Relaxed structures: P63/mmc V2AlC(0001) on P63mc MoN(11-20)

8 cells of V2AlC(0001) on 1 of MoN(11-20), with [11-20] along [0001]; the film is strained by −0.4% and −2.1% in the plane and +0.8% along its normal. The learned potential PET-MAD placed the film on the substrate, for up to three pairs of terminations. DFT then relaxed up to 6 Å on each side of the interface, with the rest of the substrate held and the rest of the film rigid, and the same atoms of each slab alone.

The interface (16 Al, 16 C, 40 Mo, 40 N and 32 V atoms), relaxed in r2SCAN+rVV10:
144
Lattice="5.6371 0 0 0 9.9304 0 0 0 40.32" pbc="T T F"
N 4.188 1.51 7.302
N 1.422 3.438 7.298
N 4.241 6.485 7.298
N 1.374 8.415 7.299
Mo 2.816 0.001 7.524
Mo 2.813 4.908 7.507
Mo 5.632 5.018 7.507
Mo 5.632 9.921 7.525
Mo 0.012 2.472 8.393
Mo 2.829 7.449 8.394
N 1.403 0.863 8.73
N 4.281 4.103 8.716
N 1.462 5.819 8.719
N 4.22 9.058 8.73
Mo 2.821 2.507 8.765
Mo 0.002 7.42 8.764
N 4.295 1.666 10.116
N 1.28 3.292 10.112
N 4.1 6.632 10.114
N 1.475 8.258 10.113
Mo 2.832 0.026 10.178
Mo 2.81 4.859 10.168
Mo 5.629 5.065 10.165
Mo 0.014 9.899 10.173
Mo 2.818 2.522 11.427
Mo 5.636 7.405 11.426
N 1.448 0.816 11.584
N 4.256 4.137 11.571
N 1.436 5.791 11.57
N 4.27 9.112 11.585
Mo 5.636 2.422 11.671
Mo 2.818 7.509 11.672
Mo 0.01 0.134 13.012
N 4.097 1.655 13.012
N 1.456 3.312 13.012
Mo 2.793 4.965 13.012
Mo 5.612 4.965 13.012
N 4.275 6.619 13.012
N 1.278 8.275 13.012
Mo 2.828 9.797 13.012
Mo 0.01 2.416 14.329
Mo 2.828 7.515 14.329
N 1.456 0.827 14.446
N 4.275 4.138 14.444
N 1.456 5.792 14.444
N 4.275 9.104 14.446
Mo 2.828 2.549 14.561
Mo 0.01 7.381 14.561
N 4.246 1.643 15.833
N 1.427 8.287 15.831
Mo 5.609 0.024 15.894
N 1.295 3.315 15.851
Mo 2.833 4.839 15.892
Mo 0.016 5.088 15.899
N 4.113 6.611 15.852
Mo 2.788 9.908 15.899
Mo 2.822 2.518 17.175
Mo 0.006 7.411 17.172
Mo 0.008 2.383 17.287
N 4.264 4.119 17.327
N 1.445 5.805 17.339
Mo 2.831 7.555 17.285
N 4.278 9.114 17.337
N 1.45 0.809 17.353
N 1.388 3.362 18.635
N 4.156 1.61 18.689
N 4.202 6.578 18.654
N 1.338 8.325 18.67
Mo 5.635 0.069 18.814
Mo 2.803 4.953 18.812
Mo 5.618 4.993 18.788
Mo 2.823 9.868 18.802
Mo 0.006 2.481 19.938
Mo 2.805 7.471 19.943
Mo 2.802 2.563 19.96
Mo 0.003 7.392 19.96
N 1.425 0.831 20.316
N 1.425 5.789 20.321
N 4.247 4.133 20.395
N 4.238 9.095 20.396
V 0.005 0.065 21.777
V 2.791 0.052 21.778
V 0.006 5.029 21.789
V 2.798 5.015 21.777
V 4.237 7.605 22.047
V 1.42 2.458 22.087
V 4.229 2.64 22.06
V 1.405 7.422 22.096
C 4.226 0.89 23.008
C 4.226 5.855 23.013
C 0.015 3.41 23.139
C 2.811 3.411 23.147
C 0.012 8.377 23.142
C 2.81 8.378 23.138
C 1.408 0.853 23.153
C 1.411 5.816 23.154
V 2.839 1.703 24.245
V 5.619 1.703 24.239
V 1.409 4.218 24.24
V 4.23 4.25 24.244
V 2.839 6.674 24.241
V 5.621 6.669 24.244
V 1.411 9.184 24.238
V 4.227 9.212 24.242
Al 0 0.084 26.407
Al 2.819 0.084 26.407
Al 1.41 2.566 26.407
Al 4.228 2.566 26.407
Al 0 5.049 26.407
Al 2.819 5.049 26.407
Al 1.41 7.532 26.407
Al 4.228 7.532 26.407
V 0.002 1.731 28.565
V 2.821 1.731 28.565
V 1.412 4.213 28.565
V 4.23 4.213 28.565
V 0.002 6.696 28.565
V 2.821 6.696 28.565
V 1.412 9.178 28.565
V 4.23 9.178 28.565
C 1.412 0.901 29.714
C 4.23 0.901 29.714
C 0.002 3.384 29.714
C 2.821 3.384 29.714
C 1.412 5.867 29.714
C 4.23 5.867 29.714
C 0.002 8.349 29.714
C 2.821 8.349 29.714
V 0.003 0.072 30.847
V 2.822 0.072 30.847
V 1.413 2.554 30.847
V 4.231 2.554 30.847
V 0.003 5.037 30.847
V 2.822 5.037 30.847
V 1.413 7.52 30.847
V 4.231 7.52 30.847
Al 0.005 1.726 33.057
Al 2.824 1.726 33.057
Al 1.415 4.208 33.057
Al 4.233 4.208 33.057
Al 0.005 6.691 33.057
Al 2.824 6.691 33.057
Al 1.415 9.174 33.057
Al 4.233 9.174 33.057

The strained slab of P63/mmc V2AlC(0001) alone (16 Al, 16 C and 32 V atoms), relaxed in r2SCAN+rVV10:
64
Lattice="5.6371 0 0 0 9.9304 0 0 0 25.6" pbc="T T F"
V 0.003 0.049 7.27
V 2.823 0.048 7.27
V 1.413 2.531 7.27
V 4.231 2.53 7.27
V 0.004 5.014 7.27
V 2.823 5.013 7.27
V 1.413 7.496 7.27
V 4.231 7.495 7.27
C 1.413 0.882 8.334
C 4.232 0.882 8.336
C 0.004 3.364 8.334
C 2.823 3.364 8.335
C 1.413 5.847 8.334
C 4.232 5.847 8.335
C 0.004 8.329 8.334
C 2.823 8.329 8.335
V 0.004 1.712 9.497
V 2.823 1.711 9.498
V 1.413 4.194 9.497
V 4.232 4.194 9.498
V 0.004 6.677 9.497
V 2.823 6.677 9.498
V 1.413 9.159 9.497
V 4.232 9.159 9.498
Al 0.003 0.07 11.676
Al 2.822 0.07 11.676
Al 1.413 2.552 11.676
Al 4.231 2.552 11.676
Al 0.003 5.035 11.676
Al 2.822 5.035 11.676
Al 1.413 7.518 11.676
Al 4.231 7.518 11.676
V 0.005 1.717 13.834
V 2.824 1.717 13.834
V 1.415 4.199 13.834
V 4.233 4.199 13.834
V 0.005 6.682 13.834
V 2.824 6.682 13.834
V 1.415 9.164 13.834
V 4.233 9.164 13.834
C 1.415 0.888 14.983
C 4.233 0.888 14.983
C 0.005 3.37 14.983
C 2.824 3.37 14.983
C 1.415 5.853 14.983
C 4.233 5.853 14.983
C 0.005 8.335 14.983
C 2.824 8.335 14.983
V 0.006 0.058 16.116
V 2.825 0.058 16.116
V 1.416 2.541 16.116
V 4.234 2.541 16.116
V 0.006 5.023 16.116
V 2.825 5.023 16.116
V 1.416 7.506 16.116
V 4.234 7.506 16.116
Al 0.008 1.712 18.326
Al 2.827 1.712 18.326
Al 1.418 4.194 18.326
Al 4.236 4.194 18.326
Al 0.008 6.677 18.326
Al 2.827 6.677 18.326
Al 1.418 9.16 18.326
Al 4.236 9.16 18.326

The interface (16 Al, 16 C, 40 Mo, 40 N and 32 V atoms), relaxed in r2SCAN+rVV10:
144
Lattice="5.6371 0 0 0 9.9304 0 0 0 40.32" pbc="T T F"
N 1.451 0.957 7.305
N 4.27 3.988 7.317
N 1.453 5.939 7.313
N 4.266 8.97 7.309
Mo 0.028 2.392 7.504
Mo 2.852 2.537 7.532
Mo 0.032 7.383 7.531
Mo 2.85 7.53 7.506
Mo 5.631 0.042 8.602
Mo 2.825 4.908 8.612
Mo 0.007 5.015 8.622
Mo 2.812 9.88 8.602
N 4.185 1.625 8.745
N 1.34 3.333 8.726
N 4.16 6.589 8.727
N 1.365 8.297 8.745
N 1.481 0.824 10.124
Mo 2.813 2.588 10.143
N 4.279 4.144 10.108
N 1.462 5.778 10.106
Mo 5.631 7.337 10.141
N 4.299 9.098 10.126
Mo 5.635 2.415 10.221
Mo 2.814 7.512 10.224
Mo 2.827 4.908 11.517
Mo 0.008 5.019 11.512
Mo 0.005 0.136 11.551
N 4.102 1.655 11.577
N 1.415 3.314 11.58
N 4.237 6.616 11.582
N 1.282 8.272 11.576
Mo 2.825 9.794 11.552
Mo 0.01 2.416 12.886
Mo 2.828 7.515 12.886
N 1.456 0.827 13.003
N 4.275 4.138 13
N 1.456 5.792 13
N 4.275 9.104 13.003
Mo 2.828 2.549 13.117
Mo 0.01 7.381 13.117
Mo 2.793 0 14.435
Mo 5.612 0 14.435
N 4.275 1.654 14.435
N 1.278 3.31 14.435
Mo 2.828 4.832 14.435
Mo 0.01 5.099 14.435
N 4.097 6.62 14.435
N 1.456 8.277 14.435
N 1.448 0.847 15.832
Mo 2.827 2.563 15.796
N 4.277 4.135 15.825
N 1.459 5.794 15.825
Mo 0.012 7.367 15.796
N 4.266 9.082 15.834
Mo 0.015 2.443 16.006
Mo 2.834 7.489 16.006
Mo 5.627 0.107 17.212
Mo 0.009 4.964 17.203
Mo 2.826 4.964 17.204
Mo 2.812 9.827 17.213
N 4.126 1.652 17.322
N 4.271 6.614 17.346
N 1.315 8.274 17.332
N 1.455 3.308 17.353
N 1.463 0.868 18.644
N 1.426 5.852 18.644
Mo 0.013 2.443 18.726
N 4.246 4.088 18.662
Mo 2.817 7.503 18.721
N 4.28 9.07 18.663
Mo 2.844 2.505 18.898
Mo 0.008 7.441 18.905
Mo 0.031 0.004 19.941
Mo 2.83 0.018 19.942
Mo 2.799 4.909 19.945
Mo 0.001 5.041 19.944
N 1.353 3.301 20.303
N 1.456 8.281 20.325
N 4.278 1.65 20.396
N 4.17 6.625 20.385
V 2.807 2.551 21.734
V 0.022 7.509 21.736
V 0.021 2.534 21.821
V 2.81 7.512 21.828
V 4.212 5.126 22.047
V 4.237 0.162 22.055
V 1.395 4.949 22.09
V 1.422 9.907 22.093
C 4.228 3.378 23.007
C 4.232 8.344 23.011
C 0.017 0.935 23.145
C 2.813 0.935 23.136
C 1.416 3.341 23.149
C 0.001 5.902 23.137
C 2.801 5.899 23.143
C 1.403 8.303 23.157
V 1.41 1.743 24.238
V 4.222 1.773 24.242
V 2.837 4.193 24.237
V 5.617 4.194 24.241
V 1.409 6.707 24.239
V 4.234 6.735 24.243
V 2.838 9.158 24.243
V 5.618 9.161 24.24
Al 1.409 0.09 26.406
Al 4.227 0.09 26.406
Al 0 2.573 26.406
Al 2.818 2.573 26.406
Al 1.409 5.056 26.406
Al 4.227 5.056 26.406
Al 0 7.538 26.406
Al 2.818 7.538 26.406
V 1.411 1.737 28.564
V 4.229 1.737 28.564
V 0.002 4.22 28.564
V 2.82 4.22 28.564
V 1.411 6.702 28.564
V 4.229 6.702 28.564
V 0.002 9.185 28.564
V 2.82 9.185 28.564
C 0.002 0.908 29.713
C 2.82 0.908 29.713
C 1.411 3.391 29.713
C 4.229 3.391 29.713
C 0.002 5.873 29.713
C 2.82 5.873 29.713
C 1.411 8.356 29.713
C 4.229 8.356 29.713
V 1.412 0.079 30.846
V 4.23 0.079 30.846
V 0.002 2.561 30.846
V 2.821 2.561 30.846
V 1.412 5.044 30.846
V 4.23 5.044 30.846
V 0.002 7.526 30.846
V 2.821 7.526 30.846
Al 1.414 1.732 33.056
Al 4.232 1.732 33.056
Al 0.005 4.215 33.056
Al 2.823 4.215 33.056
Al 1.414 6.698 33.056
Al 4.232 6.698 33.056
Al 0.005 9.18 33.056
Al 2.823 9.18 33.056

The interface (16 Al, 16 C, 40 Mo, 40 N and 32 V atoms), relaxed in r2SCAN+rVV10:
144
Lattice="5.6371 0 0 0 9.9304 0 0 0 40.32" pbc="T T F"
N 1.451 5.931 6.925
N 4.244 8.988 6.895
Mo 2.841 7.53 7.036
Mo 0.034 7.427 7.054
N 4.201 6.532 8.171
N 1.401 8.34 8.233
N 4.222 1.556 8.332
N 1.36 3.403 8.315
Mo 0.107 5.057 8.307
Mo 2.912 9.85 8.338
Mo 5.545 9.87 8.311
Mo 2.744 4.979 8.352
Mo 2.823 2.545 9.373
N 1.436 0.856 9.552
N 4.265 4.109 9.556
Mo 5.629 7.415 9.614
Mo 0.004 2.451 9.722
N 1.425 5.812 9.691
Mo 2.812 7.473 9.708
N 4.272 9.074 9.692
Mo 0.014 0.14 11.062
N 4.104 1.669 11.073
N 1.484 3.274 11.065
Mo 0.006 4.882 11.054
Mo 2.849 4.931 11.053
N 4.284 6.603 11.071
N 1.295 8.276 11.073
Mo 2.81 9.84 11.09
Mo 0.01 2.416 12.387
Mo 2.828 7.515 12.387
N 1.456 0.827 12.504
N 4.275 4.138 12.502
N 1.456 5.792 12.502
N 4.275 9.104 12.504
Mo 2.828 2.549 12.619
Mo 0.01 7.381 12.619
Mo 2.793 0 13.936
Mo 5.612 0 13.936
N 4.275 1.654 13.936
N 1.278 3.31 13.936
Mo 2.828 4.832 13.936
Mo 0.01 5.099 13.936
N 4.097 6.62 13.936
N 1.456 8.277 13.936
Mo 2.828 2.549 15.254
Mo 0.01 7.381 15.254
N 1.456 0.827 15.368
N 4.275 4.138 15.371
N 1.456 5.792 15.371
Mo 2.829 7.559 15.373
N 4.275 9.104 15.368
Mo 0.008 2.406 15.509
Mo 5.61 5.013 16.742
N 4.225 6.598 16.694
N 1.313 8.291 16.715
Mo 2.812 9.807 16.739
Mo 0 0.117 16.818
N 4.102 1.655 16.825
N 1.414 3.309 16.824
Mo 2.792 4.924 16.803
Mo 2.824 7.466 18.015
Mo 0.013 7.374 18.104
N 1.474 0.874 18.244
Mo 5.6 2.417 18.211
N 1.446 5.756 18.25
N 4.235 9.104 18.209
Mo 2.782 2.611 18.342
N 4.277 4.129 18.26
N 1.389 8.395 19.447
Mo 5.557 0.149 19.541
N 4.165 6.49 19.468
Mo 2.765 4.759 19.641
N 4.19 1.677 19.7
Mo 2.755 0.048 19.786
Mo 5.612 4.957 19.766
N 1.357 3.198 19.851
Mo 0.025 7.392 20.65
Mo 2.859 7.563 20.656
N 4.318 9.079 21.035
N 1.504 5.881 21.095
V 1.457 2.583 21.917
V 4.287 2.504 22.083
V 0.082 5.138 22.406
V 2.868 5.127 22.398
V 0.033 9.835 22.366
V 2.949 9.845 22.388
V 1.485 7.41 22.708
V 4.294 7.521 22.741
C 0.074 1.698 23.237
C 2.884 1.704 23.248
C 1.484 4.145 23.389
C 4.299 4.126 23.382
C 1.485 9.156 23.596
C 4.311 9.184 23.732
C 0.069 6.616 23.79
C 2.895 6.609 23.783
V 1.486 0.95 24.519
V 0.081 3.291 24.507
V 2.89 3.293 24.508
V 4.31 0.98 24.57
V 1.482 5.71 24.774
V 4.3 5.698 24.75
V 0.093 8.344 24.807
V 2.882 8.345 24.808
Al 0.076 0.01 26.853
Al 2.894 0.01 26.853
Al 1.485 2.493 26.853
Al 4.303 2.493 26.853
Al 0.076 4.976 26.853
Al 2.894 4.976 26.853
Al 1.485 7.458 26.853
Al 4.303 7.458 26.853
V 1.487 0.846 29.011
V 4.306 0.846 29.011
V 0.078 3.329 29.011
V 2.896 3.329 29.011
V 1.487 5.812 29.011
V 4.306 5.812 29.011
V 0.078 8.294 29.011
V 2.896 8.294 29.011
C 0.078 1.675 30.159
C 2.896 1.675 30.159
C 1.487 4.158 30.159
C 4.306 4.158 30.159
C 0.078 6.641 30.159
C 2.896 6.641 30.159
C 1.487 9.123 30.159
C 4.306 9.123 30.159
V 0.079 0.022 31.293
V 2.897 0.022 31.293
V 1.488 2.505 31.293
V 4.306 2.505 31.293
V 0.079 4.988 31.293
V 2.897 4.988 31.293
V 1.488 7.47 31.293
V 4.306 7.47 31.293
Al 1.49 0.851 33.503
Al 4.308 0.851 33.503
Al 0.081 3.334 33.503
Al 2.899 3.334 33.503
Al 1.49 5.816 33.503
Al 4.308 5.816 33.503
Al 0.081 8.299 33.503
Al 2.899 8.299 33.503
